Relaxed surfaces of LaSrMnAlO6 (P4/nmm)

Miller indices refer to the conventional cell with roughly a = 5.3 Å, c = 7.6 Å. A slab's termination, or an adsorbate's site, needn't be the most stable one. Unless it was free, the lattice is the bulk crystal's, which may come from another functional.

A (111) slab (8 Al, 8 La, 8 Mn, 48 O and 8 Sr atoms), relaxed in r2SCAN+rVV10:
80
Lattice="7.5704 0 0 3.7852 8.4671 0 0 0 29.1857" pbc="T T F"
Sr 1.922 3.405 8.032
O 3.782 7.654 7.989
O 2.178 0.867 8.232
O 5.583 0.688 8.677
Mn 7.473 0.754 8.738
O 3.659 5.04 8.715
O 7.701 5.353 8.745
Al 3.807 0.953 8.951
O 7.635 2.563 9.324
La 5.597 6.618 9.318
La 9.491 6.699 9.514
O 3.739 2.527 9.664
Al 7.529 4.219 10.236
O 7.419 8.195 10.211
Mn 3.801 4.245 10.345
O 0.153 0.101 10.366
O 5.675 4.357 10.387
O 9.458 4.242 10.457
O 3.785 6.007 11.104
Sr 5.713 1.76 11.238
Sr 1.857 1.728 11.284
O 7.59 5.856 11.37
O 9.466 7.626 11.9
O 7.51 3.327 12.019
O 5.673 7.53 12.09
Al 3.788 7.635 12.092
Mn 7.554 7.611 12.053
O 3.847 3.539 12.162
O 3.785 0.89 12.761
La 5.691 5.082 12.887
La 9.443 5.067 12.892
O 7.572 0.809 12.977
Al 3.789 2.506 13.726
Mn 7.568 2.526 13.733
O 1.89 2.621 13.727
O 3.707 6.637 13.681
O 5.683 2.549 13.832
O 7.644 6.85 13.771
O 7.564 4.291 14.47
Sr 5.668 0.007 14.587
Sr 5.687 8.465 14.599
O 3.791 4.181 14.716
O 3.71 1.622 15.416
O 5.672 5.922 15.355
O 7.649 1.835 15.506
Mn 3.787 5.945 15.454
O 9.466 5.852 15.459
Al 7.566 5.965 15.462
O 3.784 7.663 16.209
La 1.913 3.405 16.295
La 5.665 3.389 16.301
O 7.569 7.582 16.426
O 7.509 4.932 17.024
Al 7.567 0.837 17.096
Mn 3.802 0.861 17.134
O 5.683 0.941 17.095
O 3.845 5.145 17.167
O 1.89 0.846 17.287
O 3.766 2.616 17.817
Sr 5.642 6.711 17.949
Sr 9.498 6.744 17.902
O 7.57 2.465 18.083
O 1.898 4.229 18.73
O 5.68 4.116 18.8
Mn 7.555 4.227 18.843
O 11.202 8.371 18.82
O 3.938 0.277 18.975
Al 3.826 4.252 18.951
O 7.617 5.945 19.523
La 1.864 1.773 19.674
La 5.759 1.854 19.87
O 3.721 5.908 19.862
Al 7.549 7.519 20.236
O 3.655 3.118 20.442
Mn 3.882 7.718 20.447
O 7.696 3.433 20.473
O 5.773 7.784 20.508
O 9.178 7.606 20.954
O 7.575 0.818 21.196
Sr 9.433 5.068 21.156

A (211) slab (10 Al, 10 La, 10 Mn, 60 O and 10 Sr atoms), relaxed in r2SCAN+rVV10:
100
Lattice="9.2747 0 0 -3.0954 10.2515 0 0 0 28.2325" pbc="T T F"
O 1.256 1.638 7.566
Al 2.541 2.063 8.613
La 8.784 1.074 8.819
O 3.867 0.901 8.902
O 6.331 8.972 9.037
O 3.048 3.679 9.058
O 8.109 3.726 9.052
Sr 6.928 6.351 9.076
O 2.35 6.152 9.248
Mn 5.432 0.385 9.682
Mn 3.84 5.277 9.692
O 3.718 9.504 9.779
O 6.353 1.802 10.03
O 5.521 4.446 9.953
O 1.467 1.814 10.097
La 0.764 4.481 10.053
O 4.682 6.918 10.06
O -0.118 7.013 10.087
Sr -0.845 9.468 10.187
Al 7.019 3.548 10.509
Al 5.399 8.593 10.552
La 2.348 7.579 11.162
O 1.639 10.143 11.218
O 9.126 0.065 11.261
O -1.528 5.124 11.319
Sr 3.904 2.611 11.353
O 8.491 2.578 11.394
O 3.274 5.076 11.373
O 6.929 7.694 11.373
Mn 0.79 1.621 11.843
Mn -0.772 6.773 11.785
O 0.849 5.797 12.234
O 2.338 0.657 12.316
O 1.571 3.265 12.337
O 4.451 8.468 12.259
La 7.031 0.724 12.444
O 6.147 3.219 12.387
Sr 5.47 5.815 12.392
O 0.115 8.349 12.382
Al 2.334 4.858 13.014
Al 0.72 10.01 12.984
La -0.773 3.962 13.514
O 3 6.578 13.522
Sr -2.323 9.08 13.52
O 0.049 1.413 13.559
O 4.649 1.365 13.566
O -1.373 6.465 13.624
O 2.294 9.132 13.622
O 3.851 3.947 13.683
Mn 5.418 3.029 14.131
Mn 3.867 8.146 14.089
O 5.434 7.228 14.538
O 6.991 2.043 14.598
O 1.384 4.71 14.596
Sr 2.334 2.095 14.7
O 6.285 4.597 14.698
La 0.784 7.213 14.706
O -0.039 9.762 14.661
O 4.636 9.81 14.654
Al 8.565 1.165 15.236
Al 6.951 6.317 15.207
La 5.35 0.199 15.776
O -0.105 2.826 15.838
Sr 3.815 5.36 15.828
O 3.138 7.957 15.833
O 0.768 0.267 15.904
O -1.561 7.91 15.883
O 4.834 2.707 15.962
O -0.838 5.378 15.986
Mn 0.783 4.402 16.435
Mn -0.779 9.554 16.377
O 2.356 3.48 16.847
O 6.011 6.099 16.847
O 0.794 8.597 16.826
O 1.539 6.051 16.901
Sr 5.381 8.564 16.867
O 3.254 0.858 16.959
O 7.647 1.031 17.002
La 6.937 3.596 17.058
Al 3.887 2.582 17.669
Al 2.266 7.627 17.711
Sr 0.856 1.707 18.033
O 0.129 4.163 18.133
O -1.457 9.361 18.123
O 4.603 4.257 18.16
La -0.753 6.694 18.167
O 2.932 9.373 18.191
O 3.764 6.729 18.268
O 5.567 1.671 18.441
Mn 6.949 0.538 18.538
Mn 5.445 5.898 18.529
O 6.935 5.023 18.972
Sr 2.357 4.824 19.144
O 2.955 2.203 19.183
O 1.176 7.448 19.168
O 6.237 7.496 19.163
O 8.513 0.023 19.319
La 0.501 10.1 19.401
Al -2.531 9.112 19.608
O -1.245 9.537 20.654

A (001) slab (4 Al, 4 La, 4 Mn, 24 O and 4 Sr atoms), relaxed in r2SCAN+rVV10 with the first 20 atoms held:
40
Lattice="5.3531 0 0 0 5.3531 0 0 0 28.9441" pbc="T T F"
O 1.338 1.338 11.615
La 4.015 1.338 11.618
La 1.338 4.015 11.618
O 4.015 4.015 11.62
O 0.002 0.002 13.45
O 2.675 0.002 13.45
Mn 1.338 1.338 13.534
O 0.002 2.675 13.45
O 2.675 2.675 13.45
Al 4.015 4.015 13.55
O 1.338 1.338 15.394
Sr 4.015 1.338 15.404
Sr 1.338 4.015 15.404
O 4.015 4.015 15.415
Al 1.338 1.338 17.259
Mn 4.015 4.015 17.275
O 2.678 2.678 17.359
O 5.351 2.678 17.359
O 2.678 5.351 17.359
O 5.351 5.351 17.359
O 1.338 1.338 7.76
O 4.015 4.015 7.806
Sr 4.015 1.338 7.933
Sr 1.338 4.015 7.933
Al 1.338 1.338 9.609
Mn 4.015 4.015 9.664
O 2.679 2.679 9.761
O 5.35 2.679 9.761
O 2.679 5.35 9.761
O 5.35 5.35 9.761
O 1.338 1.338 19.217
O 4.015 4.015 19.169
La 4.015 1.338 19.254
La 1.338 4.015 19.254
O 0.002 0.002 21.014
O 2.675 0.002 21.014
Mn 1.338 1.338 21.009
O 0.002 2.675 21.014
O 2.675 2.675 21.014
Al 4.015 4.015 20.989

A (100) slab (4 Al, 4 La, 4 Mn, 24 O and 4 Sr atoms), relaxed in r2SCAN+rVV10:
40
Lattice="5.3531 0 0 0 7.5739 0 0 0 26.3494" pbc="T T F"
O 2.48 1.787 8.138
O 0.261 5.737 8.113
La 1.413 0.045 9.095
Sr 1.399 3.771 9.059
O 4.059 3.793 9.097
Mn 4.269 5.654 9.23
O 4.099 7.57 9.193
Al 3.855 1.934 9.263
O 0.145 1.877 10.272
O 2.555 5.73 10.281
O 5.215 5.683 10.732
O 2.832 1.856 10.755
O 1.323 0 11.801
Mn 1.324 1.922 11.838
O 1.357 3.775 11.848
Al 1.404 5.641 11.802
La 4.034 7.571 11.847
Sr 4.029 3.785 11.863
O 5.199 1.836 13.029
O 2.846 5.753 13.012
O 2.506 1.818 13.338
O 0.153 5.734 13.321
Al 3.948 1.929 14.548
Sr 1.323 3.785 14.487
O 3.995 3.795 14.503
Mn 4.028 5.648 14.512
La 1.319 7.573 14.503
O 4.029 7.571 14.549
O 0.138 1.887 15.618
O 2.52 5.714 15.595
O 2.797 1.84 16.069
O 5.207 5.694 16.078
Mn 1.083 1.916 17.121
Al 1.497 5.635 17.087
O 1.254 -0.001 17.158
O 1.293 3.777 17.254
Sr 3.953 3.799 17.291
La 3.939 7.525 17.255
O 5.091 1.833 18.237
O 2.872 5.783 18.212

A (112) slab (8 Al, 8 La, 8 Mn, 48 O and 8 Sr atoms), relaxed in r2SCAN+rVV10 with the first 32 atoms held:
80
Lattice="7.5704 0 0 0 10.7087 0 0 0 26.3519" pbc="T T F"
Sr 1.893 0.003 11.837
Sr 5.678 0.003 11.837
Al 0 2.652 11.81
Mn 3.785 2.664 11.821
La 1.893 5.357 11.837
La 5.678 5.357 11.837
O 1.895 7.991 11.795
O 5.675 7.991 11.795
O 1.895 2.723 11.88
O 5.675 2.723 11.88
Al 0 8.062 11.865
Mn 3.785 8.05 11.853
O 0 6.652 13.135
O 3.785 6.655 13.131
O 0 1.383 13.22
O 3.785 1.386 13.217
O 0 4.017 13.174
O 3.785 4.021 13.178
O 0 9.381 13.183
O 3.785 9.366 13.169
La 1.893 2.681 14.515
La 5.678 2.681 14.515
O 1.89 5.315 14.472
O 5.68 5.315 14.472
Mn 0 5.374 14.531
Al 3.785 5.386 14.542
Sr 1.893 8.035 14.515
Sr 5.678 8.035 14.515
Mn 0 10.696 14.498
Al 3.785 10.685 14.487
O 1.89 0.047 14.557
O 5.68 0.047 14.557
O 0 6.659 7.911
O 0 9.367 7.913
O 0 3.799 8.016
O 3.785 7.013 8.119
O 2.036 0.043 8.921
O 5.534 0.043 8.921
La 1.778 7.869 8.933
La 5.793 7.869 8.933
Mn 0 5.245 9.004
Mn 0 10.565 9.131
Sr 1.802 2.748 9.236
Sr 5.768 2.748 9.236
O 1.963 5.31 9.184
O 5.608 5.31 9.184
Al 3.785 5.57 9.234
Al 3.785 10.687 9.417
O 0 1.397 10.354
O 3.785 3.97 10.414
O 3.785 9.243 10.38
O 3.785 1.359 10.486
O 0 6.763 10.488
O 0 9.459 10.506
O 0 4.076 10.625
O 3.785 6.604 10.684
O 0 1.433 15.669
O 3.785 3.962 15.727
O 3.785 9.288 15.846
O 3.785 1.275 15.864
O 0 4.067 15.939
O 0 6.679 15.866
O 3.785 6.642 15.998
O 0 9.504 15.971
Al 0 8.06 16.935
Al 0 2.469 17.118
Sr 1.983 5.29 17.116
Sr 5.587 5.29 17.116
O 1.822 2.728 17.168
O 5.748 2.728 17.168
Mn 3.785 8.181 17.221
Mn 3.785 2.793 17.349
La 2.008 0.17 17.42
La 5.563 0.17 17.42
O 1.749 7.994 17.431
O 5.822 7.994 17.431
O 0 1.025 18.234
O 3.785 4.241 18.336
O 3.785 1.38 18.442
O 3.785 9.38 18.438

A (211) slab (10 Al, 10 La, 10 Mn, 60 O and 10 Sr atoms), relaxed in r2SCAN+rVV10:
100
Lattice="9.2747 0 0 -3.0954 10.2515 0 0 0 28.2297" pbc="T T F"
O 6.248 7.579 7.995
O 5.494 9.928 8.129
Mn -2.262 9.051 8.538
O -0.597 8.052 8.871
La 4.114 8.175 8.896
O 1.52 0.709 8.983
O 4.624 5.602 8.951
O 6.273 0.652 9.061
Sr 5.408 3.026 9.091
Al 0.779 7.465 9.73
Al 2.454 1.916 9.808
O 2.953 3.624 9.848
O 2.052 6.208 9.893
La 8.504 1.144 10.025
Sr 6.92 6.254 10.005
O 7.849 3.661 10.109
O 1.82 8.807 10.116
O 6.39 8.818 10.222
O 3.95 1.179 10.261
Mn 3.8 5.314 10.472
Mn 5.506 0.262 10.629
O 4.483 7.026 11.123
O 4.036 9.604 11.145
O 5.335 4.408 11.161
O 1.422 2.017 11.26
La 0.77 4.446 11.312
O -0.043 6.984 11.257
Sr -0.732 9.562 11.333
O 6.238 1.846 11.359
Al 6.966 3.516 11.765
Al 5.469 8.616 11.858
O 2.973 5.103 12.319
O 0.016 0.03 12.396
O -1.508 5.106 12.409
La 2.363 7.684 12.414
Sr 3.908 2.596 12.458
O 8.477 2.56 12.519
O 6.888 7.633 12.501
O 1.682 10.1 12.455
Mn 0.772 1.62 13.017
Mn -0.827 6.763 12.985
O 2.366 0.733 13.501
La 6.973 0.715 13.516
O 6.173 3.314 13.531
Sr 5.367 5.79 13.47
O 0.779 5.866 13.468
O 4.523 8.452 13.477
O 1.451 3.299 13.566
O 0.002 8.361 13.587
Al 2.316 4.879 14.116
Al 0.774 10.029 14.112
O 3.088 6.546 14.642
O 0.013 1.342 14.697
O 4.734 1.357 14.662
La -0.788 3.941 14.711
O 3.82 3.923 14.727
O -1.433 6.455 14.751
O 2.312 9.042 14.759
Sr -2.276 9.118 14.758
Mn 5.413 3.035 15.211
Mn 3.917 8.145 15.243
O 6.982 2.095 15.709
O 5.477 7.274 15.726
Sr 2.278 2.06 15.769
O 6.171 4.625 15.833
O 1.408 4.807 15.773
La 0.727 7.224 15.814
O 4.6 9.801 15.819
O 0.118 9.805 15.909
Al 6.896 6.291 16.37
Al 8.494 1.14 16.463
La 5.416 0.21 16.916
O -0.055 2.811 16.869
Sr 3.822 5.346 16.895
O 4.764 2.638 16.968
O 3.134 7.925 16.971
O 0.851 0.249 17.067
O -0.944 5.305 17.083
O -1.393 7.883 17.104
Mn 0.68 4.394 17.599
Mn -0.709 9.593 17.756
O 2.234 3.474 17.966
O 5.975 6.09 18.006
O 7.612 0.994 18.119
O 1.274 6.099 18.111
La 6.956 3.513 18.202
Sr 5.445 8.654 18.222
O 1.036 8.697 18.336
O 3.235 1.032 18.381
Al 3.732 2.74 18.42
Al 2.312 7.442 18.498
Sr 0.777 1.63 19.136
O 4.665 3.949 19.245
O -0.087 4.004 19.167
La -1.022 6.733 19.331
O -1.534 9.307 19.276
O 3.688 6.857 19.358
Mn 5.353 5.857 19.69
O 6.871 4.98 20.098
O 6.118 7.329 20.233

A (113) slab (10 Al, 10 La, 10 Mn, 60 O and 10 Sr atoms), relaxed in r2SCAN+rVV10 with the first 42 atoms held:
100
Lattice="7.5704 0 0 3.7852 13.6497 0 0 0 27.659" pbc="T T F"
O 5.68 8.963 11.537
O 9.461 8.963 11.537
O 3.785 4.735 12.021
O 7.57 4.724 12.003
La 5.678 11.554 12.012
La 9.463 11.554 12.012
O 1.895 0.496 12.487
O 5.675 0.496 12.487
Mn 3.785 0.542 12.556
Al 7.57 0.551 12.57
O 3.785 7.386 12.589
O 7.57 7.39 12.586
Sr 1.893 3.155 13.062
Sr 5.678 3.155 13.062
O 3.785 9.978 13.06
O 7.57 9.981 13.064
O 3.785 12.569 13.538
O 7.57 12.573 13.535
O 1.895 5.814 13.638
Mn 3.785 5.767 13.568
O 5.675 5.814 13.638
Al 7.57 5.758 13.555
O 3.785 1.575 14.103
O 7.57 1.586 14.121
La 5.678 8.405 14.112
La 9.463 8.405 14.112
O 5.675 10.997 14.587
O 9.465 10.997 14.587
O 3.785 4.241 14.686
O 7.57 4.237 14.689
Mn 3.785 11.043 14.656
Al 7.57 11.052 14.67
Sr 1.893 0.006 15.162
Sr 5.678 0.006 15.162
O 3.785 6.832 15.164
O 7.57 6.829 15.16
O 3.785 9.424 15.636
O 7.57 9.42 15.638
Al 3.785 2.609 15.655
Mn 7.57 2.618 15.669
O 1.89 2.665 15.738
O 5.68 2.665 15.738
O 3.785 10.73 7.958
O 3.785 13.581 8.412
O 3.785 0.226 8.685
O 7.57 2.624 8.963
Sr 5.563 9.443 9.013
Sr 9.577 9.443 9.013
Mn 3.785 11.971 9.199
O 5.739 12.002 9.397
O 9.401 12.002 9.397
Al 7.57 12.235 9.495
La 1.776 0.912 9.661
La 5.794 0.912 9.661
O 3.785 7.833 9.901
O 7.57 7.807 9.921
O 2.032 3.785 10.226
O 5.539 3.785 10.226
O 7.57 10.451 10.298
Mn 7.57 3.538 10.409
O 3.785 10.52 10.557
Al 3.785 3.607 10.685
Sr 1.886 6.364 11.012
Sr 5.684 6.364 11.012
O 3.785 13.178 10.965
O 7.57 12.991 11.119
O 3.785 1.993 11.327
Al 3.785 8.881 11.432
Mn 7.57 8.886 11.422
O 7.57 2.148 11.488
La 1.839 5.318 16.262
La 5.731 5.318 16.262
O 3.785 12.005 16.259
O 7.57 12.015 16.346
O 3.785 1.008 16.726
Al 3.785 7.75 16.677
O 5.618 7.967 16.722
O 9.522 7.967 16.722
O 7.57 1.136 16.889
Mn 7.57 7.944 16.931
O 7.57 3.749 17.143
Sr 5.788 10.456 17.181
Sr 9.352 10.456 17.181
O 3.785 3.659 17.27
Al 3.785 13.182 17.551
O 3.785 6.279 17.7
O 7.57 6.265 17.763
Mn 7.57 13.296 17.859
O 5.533 13.038 18.034
O 9.608 13.038 18.034
O 7.57 9.143 18.208
La 1.939 2.235 18.592
La 5.632 2.235 18.592
Mn 3.785 4.709 18.738
Al 7.57 4.664 18.731
O 1.889 4.704 18.75
O 5.681 4.704 18.75
O 3.785 0.577 19.286
O 7.57 3.011 19.598
O 3.785 3.258 19.763

A (210) slab (10 Al, 10 La, 10 Mn, 60 O and 10 Sr atoms), relaxed in r2SCAN+rVV10:
100
Lattice="7.5739 0 0 0 11.9698 0 0 0 27.6084" pbc="T T F"
O 1.865 4.891 7.946
O 5.722 11.112 7.92
O 3.876 6.509 8.266
O 7.357 6.406 8.411
Mn 1.998 6.529 8.476
Sr 3.862 0.615 8.58
La 7.43 0.594 8.618
Al 5.611 6.808 8.623
O 1.766 2.304 8.975
O 5.835 2.407 8.967
O 1.837 8.381 9.053
O 5.711 8.452 9.117
La 0.078 4.219 9.54
Sr 3.726 4.161 9.545
Mn 5.648 10.234 9.506
O 0.048 10.32 9.606
O 3.755 10.289 9.607
Al 1.933 10.053 9.732
O 1.866 11.947 10.046
O 5.59 5.877 10.176
O 1.909 6.059 10.209
O 5.717 0.045 10.287
Mn 1.906 1.79 10.749
O 3.778 1.848 10.741
La 7.572 7.843 10.733
Al 5.65 1.861 10.804
Sr 3.786 7.849 10.821
O 0.013 1.724 10.857
O 1.802 3.603 11.325
O 5.78 3.587 11.449
O 5.78 9.601 11.423
O 1.807 9.582 11.462
O 0.008 5.443 11.882
Al 1.926 5.387 12.028
Mn 5.654 5.376 11.995
Sr 3.807 11.379 12.02
La 7.545 11.357 12.028
O 3.786 5.318 12.068
O 1.889 1.18 12.594
O 5.691 1.224 12.611
O 1.861 7.168 12.62
O 5.708 7.172 12.568
La 0.008 2.967 13.212
Sr 3.773 2.974 13.202
O 0.002 8.925 13.246
Mn 1.919 8.956 13.234
O 3.776 9.006 13.184
Al 5.647 8.977 13.193
O 1.737 4.747 13.794
O 5.839 4.824 13.813
O 1.808 10.751 13.818
O 5.768 10.79 13.788
O 0 0.646 14.361
Al 1.929 0.593 14.414
O 3.8 0.565 14.423
Mn 5.657 0.614 14.373
Sr 3.802 6.597 14.404
La 7.568 6.603 14.394
O 1.868 2.398 15.039
O 5.714 2.403 14.987
O 1.885 8.346 14.996
O 5.687 8.391 15.013
O 3.79 4.253 15.539
Mn 1.921 4.195 15.612
Al 5.649 4.184 15.579
La 0.03 10.183 15.578
Sr 3.768 10.162 15.586
O 7.568 4.127 15.725
O 5.769 11.959 16.145
O 1.795 5.984 16.158
O 1.796 11.94 16.184
O 5.774 5.968 16.282
O 7.563 7.847 16.75
Sr 3.789 1.721 16.785
Al 1.926 7.71 16.803
La 0.003 1.728 16.874
O 3.797 7.722 16.866
Mn 5.669 7.781 16.857
O 1.858 9.526 17.32
O 5.666 3.512 17.398
O 1.985 3.695 17.431
O 5.709 9.593 17.56
Al 5.642 11.487 17.875
O 7.527 11.22 18.001
O 3.821 11.252 18
Sr 3.85 5.409 18.061
La 7.497 5.352 18.067
Mn 1.928 11.306 18.1
O 1.864 1.119 18.49
O 5.738 1.19 18.554
O 1.74 7.164 18.639
O 5.81 7.267 18.631
Al 1.964 2.763 18.983
La 0.145 8.977 18.989
Sr 3.714 8.956 19.026
Mn 5.578 3.042 19.131
O 0.218 3.165 19.196
O 3.699 3.062 19.34
O 5.711 4.679 19.661
O 1.854 10.428 19.687

A (103) slab (10 Al, 10 La, 10 Mn, 60 O and 10 Sr atoms), relaxed in r2SCAN+rVV10 with the first 32 atoms held:
100
Lattice="5.3531 0 0 0 17.7557 0 0 0 27.0572" pbc="T T F"
Mn 4.015 6.855 11.741
Mn 1.338 15.752 11.782
Sr 1.338 1.215 12.333
O 4.015 1.219 12.342
O 1.338 10.092 12.331
La 4.015 10.093 12.333
O 0.002 14.507 12.277
O 2.675 14.507 12.277
O 2.678 5.681 12.387
O 5.351 5.681 12.387
Al 1.338 4.427 12.868
Al 4.015 13.338 12.939
O 0.002 12.084 13.42
O 2.675 12.084 13.42
O 2.678 3.257 13.53
O 5.351 3.257 13.53
La 1.338 7.672 13.474
O 4.015 7.673 13.477
O 1.338 16.545 13.465
Sr 4.015 16.55 13.474
Mn 4.015 2.013 14.025
Mn 1.338 10.91 14.066
O 1.338 5.25 14.614
La 4.015 5.251 14.616
O 0.002 9.666 14.561
O 2.675 9.666 14.561
Sr 1.338 14.129 14.616
O 4.015 14.133 14.626
O 2.678 0.84 14.67
O 5.351 0.84 14.67
Al 4.015 8.496 15.222
Al 1.338 17.341 15.152
O 1.341 15.408 7.513
Al 1.342 13.991 8.458
O 2.434 4.096 8.694
Al 3.941 4.776 8.79
O 0.002 3.944 8.909
O 1.333 8.233 8.912
O 2.712 13.018 8.927
O 5.319 13.029 8.937
La 1.396 17.188 8.865
Sr 4.005 8.571 8.983
O 3.97 17.083 8.994
Mn 4.015 11.754 9.423
Mn 1.339 2.822 9.59
O 3.984 6.169 9.804
O 2.685 1.643 9.9
O 0.118 1.527 9.959
O 2.714 10.48 10.037
O 5.316 10.483 10.037
O 1.353 14.973 10.044
Sr 1.31 6.115 10.055
La 4.023 14.951 10.118
Al 1.336 9.276 10.367
Al 4.027 0.375 10.51
O 1.369 3.616 11.184
La 1.341 12.44 11.161
O 0.001 16.91 11.174
O 2.635 16.959 11.175
O 2.696 8.078 11.259
O 5.326 8.076 11.25
O 4.013 12.505 11.297
Sr 4.032 3.451 11.353
Sr 4.014 11.769 15.624
O 2.682 7.32 15.728
O 5.344 7.323 15.734
La 1.341 2.867 15.79
O 4.017 2.857 15.756
O 1.353 11.598 15.867
O 0.02 16.15 15.912
O 2.67 16.155 15.918
Mn 4.021 14.913 16.331
Mn 1.339 6.094 16.396
O 1.341 0.537 16.801
O 0.007 4.881 16.829
O 2.671 4.882 16.829
Sr 1.333 9.218 16.828
O 3.997 9.363 16.948
O 2.734 13.621 16.922
O 5.301 13.596 16.869
La 4.021 0.511 17.078
Al 1.349 12.578 17.508
Al 4.018 3.681 17.713
O 0.049 2.505 18.047
O 2.637 2.505 18.046
O 1.339 6.894 18.048
Sr 4.014 6.79 18.09
O 4.043 15.464 18.141
La 1.352 15.862 18.104
O 2.693 11.315 18.335
O 5.35 11.267 18.301
Mn 1.344 1.126 18.495
Mn 4.005 10.212 18.452
O 0.097 17.719 18.947
O 2.595 17.719 18.945
La 4.097 13.424 19.015
Sr 1.341 4.476 19.093
O 1.234 13.573 19.109
O 4.016 4.717 19.183
O 4.005 9.133 19.634
